Relaxed structures from a DFT study of Si on Se's site in free-standing monolayer InSe

They can include metastable forms and reference structures, such as a clean host or a free molecule. Learned potentials proposed many of the starting structures, and made any amorphous part.

A slab (In72Se71Si, charge -1, net moment 1 μB), relaxed in HSE06:
144
Lattice="24.2335 0 0 -12.1167 20.9868 0 0 0 21" pbc="T T F"
Se -2.069 5.994 7.493
Se 2.07 5.993 7.492
Se 0 2.515 7.631
Se 4.128 2.261 7.676
Se 20.107 2.262 7.675
Se 6.082 5.835 7.745
Se 18.151 5.835 7.746
Se -4.081 9.403 7.734
Se 0 9.415 7.692
Se 4.081 9.403 7.733
Se 8.108 2.317 7.791
Se 12.117 2.326 7.8
Se 16.125 2.317 7.791
Se 10.109 5.834 7.786
Se 14.125 5.834 7.786
Se 8.1 9.36 7.796
Se 12.117 9.355 7.822
Se 16.134 9.361 7.796
Se -6.099 12.891 7.84
Se -2.037 12.884 7.784
Se 2.037 12.884 7.784
Se 6.099 12.891 7.839
Se 0 16.351 7.828
Se -2.028 19.821 7.833
Se 2.028 19.821 7.833
Se 10.117 12.877 7.886
Se 14.117 12.877 7.886
Se -4.074 16.358 7.863
Se 4.074 16.358 7.862
Se -6.098 19.827 7.905
Se 6.098 19.827 7.904
Se -8.154 16.417 7.969
Se 8.154 16.417 7.968
Se 12.117 16.402 8.009
Se -10.253 19.978 8.187
Se 10.252 19.978 8.184
In 2.142 3.676 8.759
In 22.092 3.676 8.76
In 0 7.014 8.811
In -4.032 7.038 8.926
In 4.032 7.038 8.925
In 6.059 3.491 8.988
In 10.105 3.504 9.048
In 14.129 3.504 9.048
In 18.174 3.491 8.988
In 8.083 7.008 9.021
In 16.15 7.009 9.021
In -6.079 10.531 9.045
In -2.03 10.525 8.982
In 2.03 10.525 8.981
In 6.079 10.531 9.044
In 8.077 0.011 9.09
In 12.117 0.004 9.072
In 16.156 0.011 9.09
In 12.117 7.006 9.05
In 10.101 10.513 9.087
In 14.132 10.513 9.087
In -8.099 14.037 9.142
In -4.048 14.013 9.085
In 0 14.007 9.052
In 4.048 14.013 9.084
In 8.1 14.037 9.141
In -2.024 17.497 9.094
In 2.025 17.497 9.094
In 4.043 0.072 9.178
In 20.189 0.072 9.176
In 12.117 14.026 9.182
In -6.068 17.512 9.17
In 6.068 17.512 9.169
In -10.137 17.577 9.3
In 10.137 17.577 9.3
In -0.001 0.518 9.367
In 2.118 3.414 11.536
In 22.114 3.415 11.537
In 0 6.905 11.623
Si -0.001 1.898 11.656
In -3.988 6.935 11.731
In 3.989 6.935 11.731
In 6.065 3.481 11.795
In 10.101 3.498 11.849
In 14.133 3.498 11.848
In 18.168 3.482 11.794
In 8.069 6.986 11.821
In 16.164 6.986 11.821
In -6.037 10.453 11.844
In -2.012 10.455 11.78
In 2.012 10.455 11.78
In 6.038 10.453 11.844
In 12.117 6.987 11.852
In 10.089 10.47 11.888
In 14.144 10.47 11.888
In -8.051 13.942 11.94
In 8.052 13.942 11.94
In -4.023 13.964 11.887
In 0 13.965 11.853
In 4.024 13.964 11.886
In -2.014 17.476 11.896
In 2.014 17.476 11.896
In -4.026 20.982 11.893
In 0 20.983 11.875
In 4.026 20.982 11.892
In 4.051 0.003 11.993
In 20.184 0.003 11.992
In 12.117 13.946 11.985
In -6.04 17.471 11.968
In 6.04 17.471 11.967
In 10.082 17.388 12.092
In 14.152 17.387 12.092
Se -1.966 5.697 12.906
Se 1.966 5.697 12.906
Se 6.02 5.823 13.02
Se 18.214 5.824 13.02
Se 0 9.21 12.958
Se -4.003 9.25 13.034
Se 4.003 9.25 13.033
Se 8.074 2.349 13.103
Se 12.117 2.338 13.113
Se 16.159 2.349 13.102
Se 4.02 2.4 13.083
Se 20.213 2.4 13.082
Se 10.085 5.83 13.095
Se 14.148 5.83 13.095
Se 8.056 9.296 13.108
Se 12.117 9.304 13.13
Se 16.178 9.296 13.109
Se -6.018 12.76 13.146
Se -2 12.759 13.094
Se 2.001 12.76 13.094
Se 6.018 12.76 13.145
Se 0 16.288 13.134
Se -2.007 19.814 13.143
Se 2.007 19.814 13.143
In 12.118 20.838 13.062
Se 10.076 12.774 13.193
Se 14.158 12.774 13.193
Se -4.005 16.285 13.171
Se 4.005 16.285 13.171
Se -6.014 19.818 13.202
Se 6.015 19.819 13.2
Se -8.01 16.239 13.254
Se 8.011 16.239 13.253
Se 12.117 16.239 13.334
Se -9.871 19.639 13.508
Se 9.872 19.639 13.506

A slab (In72Se71Si, charge -2), relaxed in HSE06:
144
Lattice="24.2335 0 0 -12.1167 20.9868 0 0 0 21" pbc="T T F"
Se 12.117 2.33 7.54
Se 10.092 5.828 7.537
Se 14.141 5.828 7.538
Se -4.033 9.32 7.55
Se 4.033 9.32 7.55
Se 8.074 9.324 7.536
Se 12.117 9.327 7.53
Se 16.16 9.324 7.536
Se -6.056 12.826 7.537
Se -2.018 12.821 7.55
Se 2.018 12.821 7.55
Se 6.056 12.826 7.538
Se 10.098 12.83 7.535
Se 14.136 12.831 7.535
Se -8.081 16.332 7.549
Se -4.042 16.327 7.55
Se 0 16.323 7.55
Se 8.081 16.332 7.55
Se 3.998 2.337 7.611
Se 8.069 2.33 7.551
Se 16.165 2.33 7.552
Se 20.236 2.337 7.61
Se -2.003 5.79 7.611
Se 2.003 5.792 7.61
Se 6.043 5.82 7.557
Se 18.191 5.82 7.557
Se 0 9.308 7.576
Se 4.042 16.327 7.55
Se 12.117 16.342 7.555
Se -6.075 19.831 7.576
Se -2.024 19.822 7.551
Se 2.024 19.822 7.551
Se 6.075 19.831 7.577
Se -10.122 19.855 7.611
Se 10.122 19.854 7.609
Se 0 2.332 7.757
In 8.064 0.003 8.812
In 12.117 0 8.798
In 16.169 0.003 8.813
In 6.023 3.479 8.821
In 10.088 3.491 8.792
In 14.146 3.491 8.793
In 18.211 3.479 8.82
In -4.004 6.974 8.82
In 4.004 6.975 8.819
In 8.058 6.984 8.792
In 12.117 6.991 8.783
In 16.176 6.984 8.793
In -6.048 10.489 8.79
In -2.015 10.48 8.811
In 2.015 10.48 8.811
In 6.048 10.489 8.791
In 10.093 10.496 8.782
In 14.14 10.496 8.782
In -8.077 14.003 8.789
In -4.039 13.991 8.796
In 0 13.987 8.801
In 4.039 13.991 8.796
In 8.077 14.002 8.79
In 12.117 14.014 8.79
In -10.098 17.53 8.818
In -6.068 17.499 8.811
In -2.023 17.491 8.801
In 2.023 17.491 8.802
In 6.068 17.499 8.812
In 10.099 17.529 8.818
In 4.01 0.016 8.867
In 20.224 0.018 8.866
In 0 6.962 8.866
In -0.002 0.001 9.071
In -2.018 3.496 9.073
In 2.019 3.498 9.07
In 8.074 0.004 11.612
In 12.117 0 11.597
In 16.16 0.004 11.612
In 6.036 3.48 11.617
In 10.096 3.493 11.589
In 14.138 3.493 11.59
In 18.198 3.48 11.616
In -4.013 6.985 11.616
In 4.012 6.984 11.616
In 8.064 6.988 11.59
In 12.117 6.993 11.581
In 16.169 6.988 11.59
In -6.054 10.495 11.587
In -2.021 10.488 11.61
In 2.021 10.488 11.61
In 6.054 10.495 11.588
In 10.095 10.495 11.579
In 14.138 10.495 11.579
In -8.074 13.995 11.587
In -4.039 13.991 11.595
In 0 13.989 11.599
In 4.039 13.991 11.595
In 8.074 13.995 11.587
In 12.117 14.007 11.588
In -10.093 17.516 11.615
In -6.063 17.491 11.61
In -2.021 17.49 11.6
In 2.021 17.49 11.6
In 6.064 17.491 11.611
In 10.094 17.518 11.615
In 4.019 0.012 11.673
In 20.217 0.013 11.672
In 0 6.972 11.672
In 0.002 0.261 11.919
In -1.793 3.368 11.921
In 1.793 3.367 11.917
Se 12.117 2.333 12.846
Se 10.102 5.833 12.836
Se 14.132 5.833 12.836
Se 8.083 9.33 12.835
Se 12.117 9.328 12.831
Se 16.151 9.33 12.835
Se -6.059 12.825 12.843
Se 6.06 12.825 12.843
Se 10.098 12.82 12.834
Se 14.136 12.82 12.834
Se 4.118 2.318 12.927
Se 8.106 2.335 12.857
Se 16.128 2.335 12.857
Se 20.116 2.318 12.929
Se 6.067 5.835 12.853
Se 18.166 5.835 12.853
Se -2.047 5.906 12.928
Se 2.047 5.905 12.927
Se -4.055 9.351 12.855
Se 0 9.363 12.87
Se 4.056 9.35 12.856
Se -2.021 12.835 12.852
Se 2.022 12.835 12.852
Se -8.066 16.297 12.855
Se -4.031 16.316 12.852
Se 0 16.323 12.85
Se 4.032 16.316 12.853
Se 8.067 16.297 12.855
Se 12.117 16.313 12.851
Se -10.045 19.759 12.927
Se -6.027 19.803 12.871
Se -2.01 19.817 12.853
Se 2.01 19.817 12.854
Se 6.029 19.804 12.87
Se 10.046 19.759 12.927
Si 0.001 2.331 13.47

A slab (In72Se71Si, charge +2), relaxed in rev-vdW-DF2:
144
Lattice="24.2958 0 0 -12.1479 21.0408 0 0 0 21" pbc="T T F"
Se -0.291 2.349 7.225
Se -2.141 6.021 7.319
Se 2.068 6.187 7.365
Se 20.069 2.253 7.537
Se 18.153 5.858 7.648
Se -4.113 9.457 7.647
Se -0.024 9.503 7.559
Se 16.1 2.316 7.717
Se 14.136 5.846 7.748
Se 4.097 9.413 7.661
Se 16.163 9.394 7.742
Se 2.029 12.929 7.716
Se -2.069 12.962 7.728
Se 12.084 2.329 7.816
In 1.758 3.712 7.815
Se 6.146 5.787 7.768
Se 10.125 5.83 7.822
Se 8.125 9.373 7.777
Se 12.145 9.372 7.792
Se -6.123 12.949 7.798
Se 6.106 12.913 7.782
Se 10.145 12.905 7.838
Se 14.16 12.916 7.847
Se -0.039 16.42 7.802
Se 4.054 16.398 7.8
Se 1.975 19.875 7.799
Se 6.065 19.86 7.8
Se 8.005 2.332 7.929
Se 8.155 16.439 7.885
Se -4.121 16.46 7.878
Se -2.118 19.916 7.911
Se 12.163 16.439 7.961
Se -8.163 16.488 7.995
Se 10.224 19.967 8.024
Se -10.167 20.022 8.127
Se -6.207 20.016 8.073
In 21.994 3.72 8.63
In -0.152 7.127 8.703
In 20.194 7.084 8.849
In 18.144 3.509 8.925
In 4.144 7.089 8.937
In -2.063 10.591 8.935
In 2.026 10.563 8.93
In 16.167 7.038 9.002
In 6.096 10.565 9.04
In 18.183 10.574 9.026
In -0.012 14.057 9.038
In 12.127 0.004 9.131
In 16.163 0.004 9.056
In 20.19 0.054 9.074
In -0.025 0.403 9.142
In 10.115 3.51 9.143
In 14.134 3.519 9.058
In 12.16 7.032 9.082
In 8.144 7.063 9.088
In 10.142 10.547 9.095
In 14.167 10.542 9.087
In -4.08 14.074 9.094
In 4.049 14.05 9.062
In 8.113 14.061 9.123
In 2.012 17.542 9.095
In 6.062 17.545 9.128
Se 3.687 2.65 9.215
In 12.15 14.042 9.176
In -8.122 14.065 9.161
In -2.043 17.553 9.156
In 8.075 0.035 9.296
In -6.092 17.587 9.26
In 10.136 17.573 9.257
In 14.112 17.586 9.334
In 6.31 3.718 9.401
In -8.175 20.872 9.617
Si 0.03 1.852 11.352
In 22.207 3.446 11.415
In -0.015 6.922 11.494
In 2.286 3.111 11.636
In 18.224 3.49 11.737
In -4.007 6.956 11.665
In 4.118 6.969 11.738
In -2.001 10.462 11.741
In 2.028 10.477 11.733
In 16.215 7.005 11.809
In -6.051 10.477 11.833
In 0.012 13.988 11.845
In 14.202 3.507 11.866
In 8.13 7.022 11.906
In 12.181 7.013 11.89
In 6.069 10.489 11.85
In 10.138 10.506 11.903
In 14.191 10.494 11.897
In -4.02 13.969 11.901
In 4.041 13.996 11.87
In 8.083 13.981 11.931
In 2.033 17.51 11.903
In 6.061 17.508 11.933
In 0.036 21.026 11.938
In 4.052 21.03 11.866
In 8.085 21.03 11.889
In 10.178 3.496 11.96
In 12.155 13.965 11.985
In 16.225 13.959 11.966
In -1.994 17.493 11.962
In 10.117 17.42 12.057
In -6.016 17.475 12.069
In -3.993 21.017 12.104
In 6.23 3.514 12.203
In 14.175 17.431 12.15
In -8.027 20.877 12.421
Se 2.02 5.564 12.616
Se -1.932 5.686 12.836
Se 0.031 9.167 12.926
In 12.206 20.887 12.908
Se 20.343 2.404 12.991
Se 18.292 5.824 13.013
Se -3.991 9.249 13.027
Se 16.255 2.345 13.12
Se 4.006 9.266 13.057
Se 16.237 9.312 13.142
Se -1.981 12.747 13.118
Se 2.019 12.761 13.106
Se 12.215 2.335 13.214
Se 14.221 5.842 13.152
Se 6.061 5.937 13.246
Se 10.147 5.856 13.197
Se 12.162 9.337 13.192
Se 8.09 9.353 13.175
Se -6.025 12.774 13.196
Se 6.04 12.798 13.175
Se 10.104 12.817 13.235
Se 14.193 12.801 13.247
Se 0.036 16.295 13.197
Se 4.039 16.317 13.196
Se 2.066 19.85 13.198
Se 6.072 19.875 13.188
Se -8.046 16.271 13.329
Se -3.98 16.268 13.27
Se 8.043 16.298 13.267
Se -1.94 19.824 13.283
Se 4.111 2.328 13.375
Se 8.236 2.318 13.408
Se 12.126 16.268 13.372
Se 9.937 19.743 13.429
Se -5.914 19.755 13.497
Se -9.986 19.62 13.775

A slab (In72Se71Si, charge +1, net moment 1 μB), relaxed in rev-vdW-DF2:
144
Lattice="24.2958 0 0 -12.1479 21.0408 0 0 0 21" pbc="T T F"
Se 0.025 2.474 7.444
Se -2.069 6.016 7.528
Se 2.082 6.029 7.472
Se 0.002 9.469 7.645
Se 4.149 2.262 7.678
Se 20.166 2.258 7.742
Se 18.192 5.848 7.725
Se 6.109 5.853 7.717
Se -4.086 9.431 7.704
Se 4.092 9.437 7.702
Se 8.133 2.326 7.769
Se 12.154 2.334 7.79
Se 16.178 2.326 7.782
Se 10.139 5.846 7.77
Se 14.164 5.844 7.776
Se 8.121 9.38 7.772
Se 12.151 9.369 7.799
Se 16.18 9.377 7.777
Se -6.106 12.917 7.806
Se -2.04 12.923 7.758
Se 2.044 12.927 7.757
Se 6.111 12.921 7.805
Se 10.141 12.895 7.848
Se 14.158 12.895 7.848
Se -4.076 16.399 7.828
Se 0.003 16.399 7.802
Se 4.082 16.402 7.832
Se -2.026 19.876 7.807
Se 2.037 19.878 7.814
Se -8.159 16.44 7.916
Se 8.164 16.445 7.926
Se 12.148 16.416 7.95
Se -6.1 19.874 7.861
Se 6.112 19.878 7.878
Se -10.228 19.969 8.053
Se 10.238 19.975 8.069
In -2.053 3.633 8.652
In 2.111 3.665 8.651
In 0.025 7.092 8.819
In -4.081 7.081 8.949
In 4.074 7.077 8.933
In 6.104 3.517 9.009
In 18.19 3.526 9.037
In 8.116 7.03 9.04
In 16.184 7.029 9.047
In -2.035 10.564 8.993
In 2.04 10.568 8.99
In 8.107 0.01 9.098
In 12.151 0.004 9.092
In 16.196 0.01 9.111
In 10.136 3.514 9.073
In 14.167 3.513 9.079
In 12.149 7.022 9.074
In 10.131 10.531 9.098
In 14.168 10.532 9.099
In -6.094 10.559 9.058
In 6.101 10.561 9.055
In -8.116 14.057 9.139
In -4.058 14.052 9.093
In 0.002 14.052 9.064
In 4.063 14.052 9.094
In 8.12 14.057 9.141
In -2.027 17.545 9.105
In 2.031 17.544 9.108
In 4.063 0.032 9.165
In 20.244 0.009 9.205
In 0.015 0.421 9.175
In 12.149 14.036 9.176
In -6.076 17.548 9.165
In 6.079 17.546 9.176
In 10.163 17.581 9.278
In 14.141 17.579 9.27
Si 0.024 1.841 11.431
In 2.137 3.492 11.477
In 22.184 3.454 11.517
In 0.015 6.992 11.621
In 4.035 6.987 11.744
In 6.084 3.499 11.82
In 18.203 3.504 11.846
In 8.099 7.005 11.847
In 20.247 6.995 11.756
In -2.019 10.502 11.798
In 2.02 10.502 11.796
In 10.122 3.505 11.881
In 14.172 3.504 11.887
In 12.147 7.003 11.882
In 16.197 7.006 11.855
In -6.058 10.49 11.865
In 6.061 10.488 11.861
In 10.119 10.492 11.905
In 14.178 10.493 11.906
In -4.039 14.009 11.9
In 0 14.014 11.87
In 4.039 14.006 11.901
In 8.077 13.97 11.946
In 16.218 13.975 11.944
In -2.021 17.525 11.912
In 2.019 17.523 11.916
In -4.041 21.036 11.905
In -0.003 21.036 11.899
In 4.035 21.035 11.918
In 12.148 13.966 11.984
In -6.059 17.514 11.97
In 6.055 17.51 11.98
In -8.1 21.02 11.98
In 8.09 21.001 12.017
In 10.114 17.414 12.079
In 14.179 17.418 12.07
Se -1.962 5.716 12.885
Se 1.966 5.718 12.914
In 12.122 20.864 12.947
Se 0.001 9.256 13.027
Se 3.96 2.403 13.077
Se 20.331 2.397 13.094
Se 6.032 5.839 13.086
Se 18.261 5.844 13.109
Se -4.009 9.291 13.103
Se 4.011 9.286 13.092
Se -2.008 12.805 13.147
Se 2.008 12.803 13.148
Se 8.076 2.349 13.167
Se 12.146 2.34 13.18
Se 16.214 2.347 13.184
Se 10.109 5.842 13.163
Se 14.185 5.843 13.167
Se 8.076 9.321 13.165
Se 12.149 9.327 13.19
Se 16.221 9.324 13.168
Se -6.038 12.802 13.197
Se 6.037 12.798 13.198
Se 10.104 12.805 13.24
Se 14.193 12.807 13.239
Se -4.024 16.335 13.221
Se -0.002 16.337 13.19
Se 4.019 16.33 13.226
Se -6.051 19.875 13.238
Se -2.022 19.869 13.199
Se 2.014 19.867 13.203
Se -8.044 16.289 13.284
Se 8.041 16.281 13.289
Se 6.033 19.865 13.262
Se 12.15 16.274 13.359
Se -9.918 19.691 13.516
Se 9.898 19.669 13.556

A slab (In72Se71Si), relaxed in rev-vdW-DF2:
144
Lattice="24.2958 0 0 -12.1479 21.0408 0 0 0 21" pbc="T T F"
Se -2.076 6.013 7.461
Se 2.076 6.013 7.46
Se 0 2.513 7.625
Se 4.137 2.265 7.65
Se 20.16 2.265 7.65
Se 10.134 5.849 7.748
Se 14.162 5.849 7.748
Se 6.097 5.85 7.715
Se 18.199 5.85 7.714
Se -4.092 9.43 7.695
Se 0 9.441 7.658
Se 4.092 9.43 7.696
Se -2.042 12.918 7.743
Se 2.042 12.918 7.742
Se 8.128 2.325 7.756
Se 12.148 2.334 7.762
Se 16.168 2.325 7.756
Se 8.12 9.384 7.755
Se 12.148 9.378 7.78
Se 16.176 9.384 7.756
Se -6.114 12.926 7.796
Se 6.114 12.925 7.795
Se 10.143 12.91 7.842
Se 14.153 12.909 7.842
Se -4.086 16.402 7.819
Se 0 16.395 7.784
Se 4.086 16.402 7.82
Se -2.034 19.874 7.79
Se 2.034 19.874 7.791
Se -8.173 16.46 7.924
Se 8.174 16.46 7.923
Se -6.119 19.881 7.871
Se 6.118 19.881 7.869
Se 12.148 16.444 7.964
Se -10.283 20.029 8.16
Se 10.283 20.029 8.16
In 2.148 3.693 8.77
In 22.148 3.692 8.771
In 0 7.032 8.812
In -4.042 7.061 8.929
In 4.041 7.061 8.929
In 6.076 3.501 8.993
In 10.131 3.514 9.048
In 14.165 3.514 9.048
In 18.221 3.501 8.993
In 8.105 7.028 9.02
In 12.148 7.024 9.046
In 16.191 7.027 9.02
In -6.095 10.559 9.04
In -2.036 10.553 8.98
In 2.036 10.554 8.98
In 6.095 10.56 9.04
In 0 14.044 9.045
In 8.099 0.012 9.086
In 12.148 0.005 9.066
In 16.197 0.012 9.086
In 10.128 10.539 9.079
In 14.168 10.539 9.079
In 4.059 14.05 9.077
In -8.12 14.073 9.132
In -4.059 14.05 9.078
In 8.119 14.073 9.131
In -2.029 17.544 9.086
In 2.029 17.543 9.086
In 4.053 0.073 9.182
In 20.242 0.073 9.181
In 12.148 14.061 9.173
In -6.082 17.556 9.166
In 6.082 17.557 9.165
In -10.16 17.618 9.292
In 10.16 17.617 9.292
In 0 0.515 9.403
In 2.148 3.437 11.557
In 22.149 3.435 11.558
In 0 6.926 11.63
Si 0.001 1.937 11.683
In -4.002 6.958 11.741
In 4.002 6.958 11.741
In 6.086 3.486 11.806
In 18.21 3.486 11.806
In 8.091 7.003 11.825
In 16.205 7.003 11.825
In -2.018 10.484 11.784
In 2.018 10.485 11.784
In 6.054 10.481 11.845
In 18.242 10.48 11.845
In 10.128 3.504 11.853
In 14.168 3.504 11.853
In 12.148 7.003 11.854
In 10.116 10.495 11.886
In 14.18 10.495 11.886
In -4.035 14 11.884
In 0 14.003 11.851
In 4.035 14 11.884
In 8.073 13.976 11.935
In 16.223 13.976 11.935
In -2.019 17.52 11.893
In 2.019 17.52 11.893
In -4.036 21.036 11.893
In 0 21.036 11.873
In 4.037 21.035 11.893
In 4.062 0.001 12
In 20.233 0.001 11.999
In 12.148 13.979 11.98
In -6.057 17.513 11.969
In 6.057 17.514 11.968
In 10.111 17.423 12.087
In 14.185 17.423 12.087
Se -1.97 5.72 12.957
Se 1.971 5.72 12.958
Se 0 9.237 12.998
In 12.148 20.887 13.048
Se 4.037 2.402 13.139
Se 8.1 2.35 13.148
Se 16.196 2.35 13.147
Se 20.258 2.401 13.139
Se 6.037 5.837 13.063
Se 10.112 5.844 13.135
Se 14.184 5.844 13.135
Se 18.259 5.837 13.063
Se -4.014 9.279 13.077
Se 4.015 9.28 13.076
Se 8.078 9.321 13.145
Se 16.218 9.321 13.145
Se -2.006 12.796 13.13
Se 2.006 12.796 13.13
Se 12.148 2.34 13.153
Se 12.148 9.328 13.165
Se -6.034 12.794 13.179
Se 6.034 12.794 13.18
Se 10.102 12.806 13.224
Se 14.194 12.806 13.225
Se -4.015 16.326 13.206
Se 0 16.33 13.167
Se 4.015 16.326 13.205
Se -6.028 19.866 13.239
Se -2.012 19.863 13.178
Se 2.012 19.863 13.177
Se 6.028 19.866 13.24
Se -8.033 16.277 13.288
Se 8.032 16.277 13.287
Se 12.148 16.274 13.37
Se -9.886 19.675 13.54
Se 9.885 19.676 13.539

A slab (In72Se71Si, charge -1, net moment 1 μB), relaxed in rev-vdW-DF2:
144
Lattice="24.2958 0 0 -12.1479 21.0408 0 0 0 21" pbc="T T F"
Se 4.026 2.339 7.826
Se 8.095 2.336 7.778
Se 12.148 2.335 7.766
Se 16.201 2.335 7.778
Se 20.271 2.339 7.828
Se -2.014 5.823 7.826
Se 2.014 5.823 7.824
Se 6.064 5.839 7.786
Se 10.12 5.844 7.764
Se 14.176 5.843 7.764
Se 18.232 5.838 7.785
Se -4.046 9.349 7.777
Se 0 9.332 7.811
Se 4.046 9.349 7.778
Se 8.097 9.349 7.763
Se 16.199 9.349 7.764
Se 12.148 9.351 7.758
Se -6.071 12.86 7.765
Se -2.023 12.854 7.78
Se 2.023 12.855 7.779
Se 6.071 12.86 7.766
Se 10.124 12.861 7.763
Se 14.172 12.861 7.763
Se -8.099 16.37 7.777
Se -4.052 16.368 7.78
Se 0 16.365 7.779
Se 4.052 16.368 7.78
Se 8.099 16.369 7.778
Se 12.148 16.377 7.785
Se -10.137 19.892 7.827
Se -6.091 19.882 7.81
Se -2.029 19.872 7.78
Se 2.029 19.872 7.781
Se 6.09 19.882 7.812
Se 10.137 19.892 7.825
Se -0.001 2.338 8.016
In 12.148 7.012 9.048
In 10.122 10.521 9.047
In 14.174 10.521 9.047
In 4.028 0.012 9.122
In 8.093 0.003 9.076
In 12.148 0 9.063
In 16.202 0.004 9.078
In 20.268 0.011 9.122
In 6.06 3.495 9.078
In 10.121 3.505 9.055
In 14.175 3.504 9.055
In 18.235 3.495 9.078
In -4.032 7.007 9.077
In 0.001 6.989 9.121
In 4.032 7.007 9.077
In 8.091 7.009 9.056
In 16.205 7.009 9.056
In -6.071 10.519 9.054
In -2.025 10.514 9.076
In 2.025 10.515 9.076
In 6.071 10.519 9.055
In -8.098 14.03 9.053
In -4.05 14.027 9.062
In 0 14.025 9.067
In 4.049 14.027 9.063
In 8.098 14.03 9.054
In 12.148 14.036 9.056
In -6.08 17.537 9.076
In -2.026 17.535 9.067
In 2.026 17.535 9.067
In 6.079 17.537 9.077
In -10.12 17.552 9.077
In 10.12 17.552 9.077
In 2.062 3.529 9.267
In 22.235 3.529 9.27
In 12.146 20.999 9.268
In 4.038 0.007 11.934
In 8.102 0.003 11.882
In 12.148 0 11.87
In 16.194 0.003 11.884
In 20.259 0.006 11.935
In 6.091 3.502 11.881
In 10.131 3.506 11.859
In 14.164 3.506 11.86
In 18.204 3.502 11.881
In -4.054 7.031 11.88
In 0.001 6.999 11.934
In 4.053 7.03 11.881
In 8.099 7.014 11.861
In 12.148 7.014 11.853
In 16.198 7.013 11.862
In -6.078 10.528 11.858
In -2.03 10.521 11.882
In 2.03 10.523 11.882
In 6.078 10.528 11.859
In 10.124 10.52 11.853
In 14.172 10.52 11.853
In -8.094 14.021 11.858
In -4.049 14.027 11.869
In 0 14.027 11.873
In 4.049 14.027 11.869
In 8.094 14.02 11.859
In 12.148 14.027 11.861
In -10.111 17.521 11.88
In -6.076 17.529 11.882
In -2.024 17.534 11.873
In 2.024 17.534 11.873
In 6.075 17.529 11.883
In 10.11 17.522 11.881
In 0 0.03 12.111
In -1.998 3.493 12.113
In 1.998 3.491 12.11
Se 10.13 5.848 13.146
Se 14.166 5.848 13.146
Se 8.105 9.356 13.146
Se 12.148 9.352 13.143
Se 16.192 9.356 13.146
Se 10.123 12.851 13.146
Se 14.173 12.852 13.146
Si 0 2.337 13.227
Se 4.155 2.329 13.241
Se 8.134 2.341 13.167
Se 12.148 2.339 13.156
Se 16.161 2.341 13.168
Se 20.14 2.328 13.241
Se -2.07 5.943 13.241
Se 2.07 5.941 13.241
Se 6.089 5.853 13.16
Se 18.208 5.853 13.16
Se -4.07 9.381 13.167
Se 0 9.379 13.174
Se 4.07 9.38 13.166
Se -6.075 12.858 13.155
Se -2.026 12.867 13.163
Se 2.026 12.868 13.164
Se 6.074 12.858 13.155
Se -8.084 16.332 13.167
Se 8.084 16.332 13.167
Se 12.148 16.348 13.16
Se -4.042 16.36 13.163
Se 0 16.365 13.161
Se 4.042 16.359 13.164
Se -10.062 19.784 13.24
Se 10.062 19.784 13.242
Se -6.05 19.858 13.175
Se -2.016 19.868 13.164
Se 2.016 19.868 13.164
Se 6.05 19.858 13.175
